Relaxed crystal structures

Zn3In2O6 (P1), relaxed in HSE06:
{"group": "P1", "cell": {"a": 5.816, "b": 6.727, "c": 14.361, "alpha": 83.21, "beta": 85.97, "gamma": 89.95}, "sites": [["Zn", "1a", 0, 0, 0], ["Zn", "1a", 0.0006, 0.5078, 0.0088], ["Zn", "1a", 0.2405, 0.3642, 0.5796], ["Zn", "1a", 0.2413, 0.8632, 0.5766], ["Zn", "1a", 0.299, 0.458, 0.1989], ["Zn", "1a", 0.3015, 0.9622, 0.1929], ["Zn", "1a", 0.4373, 0.6496, 0.4015], ["Zn", "1a", 0.4975, 0.7565, 0.0079], ["Zn", "1a", 0.7376, 0.6115, 0.5819], ["Zn", "1a", 0.7389, 0.1143, 0.5768], ["Zn", "1a", 0.8061, 0.2057, 0.1905], ["Zn", "1a", 0.939, 0.414, 0.4037], ["In", "1a", 0.37, 0.0571, 0.7878], ["In", "1a", 0.3666, 0.563, 0.7912], ["In", "1a", 0.4386, 0.1735, 0.3806], ["In", "1a", 0.4997, 0.2547, 0.0079], ["In", "1a", 0.7974, 0.7018, 0.1972], ["In", "1a", 0.8677, 0.8086, 0.7926], ["In", "1a", 0.8735, 0.3103, 0.7884], ["In", "1a", 0.9391, 0.9036, 0.3847], ["O", "1a", 0.0243, 0.0418, 0.8624], ["O", "1a", 0.0226, 0.5394, 0.8666], ["O", "1a", 0.2131, 0.8278, 0.7159], ["O", "1a", 0.2191, 0.3287, 0.7181], ["O", "1a", 0.2622, 0.4334, 0.3632], ["O", "1a", 0.2896, 0.9042, 0.3714], ["O", "1a", 0.3162, 0.9935, 0.0442], ["O", "1a", 0.3267, 0.5017, 0.041], ["O", "1a", 0.4112, 0.1264, 0.5352], ["O", "1a", 0.4153, 0.6212, 0.5421], ["O", "1a", 0.4518, 0.7098, 0.1982], ["O", "1a", 0.4694, 0.2028, 0.2166], ["O", "1a", 0.5211, 0.7932, 0.8661], ["O", "1a", 0.5253, 0.2894, 0.8625], ["O", "1a", 0.7142, 0.5787, 0.7199], ["O", "1a", 0.7154, 0.0771, 0.7161], ["O", "1a", 0.7647, 0.6515, 0.3593], ["O", "1a", 0.7877, 0.1774, 0.3733], ["O", "1a", 0.8262, 0.7501, 0.0426], ["O", "1a", 0.8361, 0.2385, 0.0424], ["O", "1a", 0.913, 0.3746, 0.5439], ["O", "1a", 0.9113, 0.87, 0.5361], ["O", "1a", 0.9675, 0.9558, 0.2249], ["O", "1a", 0.9732, 0.4457, 0.1944]]}

Sr2OTe (P4/nmm), relaxed in HSE06:
{"group": "P4/nmm", "origin": 2, "cell": {"a": 4.779, "c": 9.518}, "sites": [["Sr", "2a", 0.75, 0.25, 0], ["Sr", "2c", 0.25, 0.25, 0.3291], ["O", "2c", 0.25, 0.25, 0.0819], ["Te", "2c", 0.25, 0.25, 0.6908]]}

BiIrS (P213), relaxed in HSE06:
{"group": "P2_13", "cell": {"a": 6.147}, "sites": [["Bi", "4a", 0.3712, 0.3712, 0.3712], ["Ir", "4a", 0.0219, 0.0219, 0.0219], ["S", "4a", 0.6164, 0.6164, 0.6164]]}

Li5TiAs3 (C2/c), relaxed in HSE06:
{"group": "C2/c", "cell": {"a": 13.39, "b": 6.033, "c": 8.443, "beta": 108.36}, "sites": [["Li", "4e", 0, 0.2715, 0.25], ["Li", "8f", 0.1708, 0.2598, 0.097], ["Li", "8f", 0.171, 0.2407, 0.5743], ["Ti", "4e", 0, 0.7659, 0.25], ["As", "4a", 0, 0, 0], ["As", "8f", 0.1547, 0.4662, 0.8265]]}

Li5TiAs3 (P21/c), relaxed in HSE06:
{"group": "P2_1/c", "cell": {"a": 9.587, "b": 6.063, "c": 12.001, "beta": 108.17}, "sites": [["Ti", "4e", 0.179, 0.0027, 0.0442], ["As", "4e", -0.0005, 0.2183, 0.1153], ["As", "4e", 0.3249, 0.2398, 0.9636], ["As", "4e", 0.3261, 0.7723, 0.1996], ["Li", "4e", 0.1638, 0.5032, 0.0417], ["Li", "4e", 0.1659, -0.0093, 0.3006], ["Li", "4e", 0.1655, 0.4897, 0.2821], ["Li", "4e", 0.5138, 0.0168, 0.1286], ["Li", "4e", 0.5008, 0.5171, 0.1242]]}

Sc4SiN3 (P63/mmc), relaxed in HSE06:
{"group": "P6_3/mmc", "cell": {"a": 3.193, "c": 23.722}, "sites": [["Sc", "4e", 0, 0, 0.1598], ["Sc", "4f", "1/3", "2/3", 0.0533], ["Si", "2c", "1/3", "2/3", 0.25], ["N", "2a", 0, 0, 0], ["N", "4f", "1/3", "2/3", 0.6107]]}

Sc4SiN3 (C2/m), relaxed in HSE06:
{"group": "C2/m", "cell": {"a": 24.576, "b": 3.186, "c": 5.556, "beta": 103.77}, "sites": [["Si", "4i", -0.001, 0, 0.2182], ["Sc", "4i", 0.5878, 0, 0.0837], ["Sc", "4i", 0.0939, 0, 0.5883], ["Sc", "4i", 0.6972, 0, 0.5247], ["Sc", "4i", 0.1969, 0, 0.0311], ["N", "4i", 0.6393, 0, 0.8004], ["N", "4i", 0.1409, 0, 0.3021], ["N", "4i", 0.2501, 0, 0.7507]]}

Sc4SiN3 (P21/m), no spin, relaxed in HSE06:
{"group": "P2_1/m", "cell": {"a": 5.521, "b": 3.204, "c": 11.985, "beta": 98.68}, "sites": [["Sc", "2e", 0.1161, 0.25, 0.1057], ["Sc", "2e", 0.3797, 0.25, 0.8926], ["Sc", "2e", 0.6484, 0.25, 0.6868], ["Sc", "2e", 0.8581, 0.25, 0.3266], ["Si", "2e", 0.3008, 0.25, 0.4969], ["N", "2e", 0.0138, 0.25, 0.7764], ["N", "2e", 0.4917, 0.25, 0.22], ["N", "2e", 0.7515, 0.25, 0.9999]]}

Sr2OTe (P4/nmm), relaxed in HSE06:
{"group": "P4/nmm", "origin": 2, "cell": {"a": 4.678, "c": 11.475}, "sites": [["O", "2a", 0.75, 0.25, 0], ["Sr", "2c", 0.25, 0.25, 0.0574], ["Te", "2c", 0.25, 0.25, 0.3582], ["Sr", "2c", 0.25, 0.25, 0.6468]]}
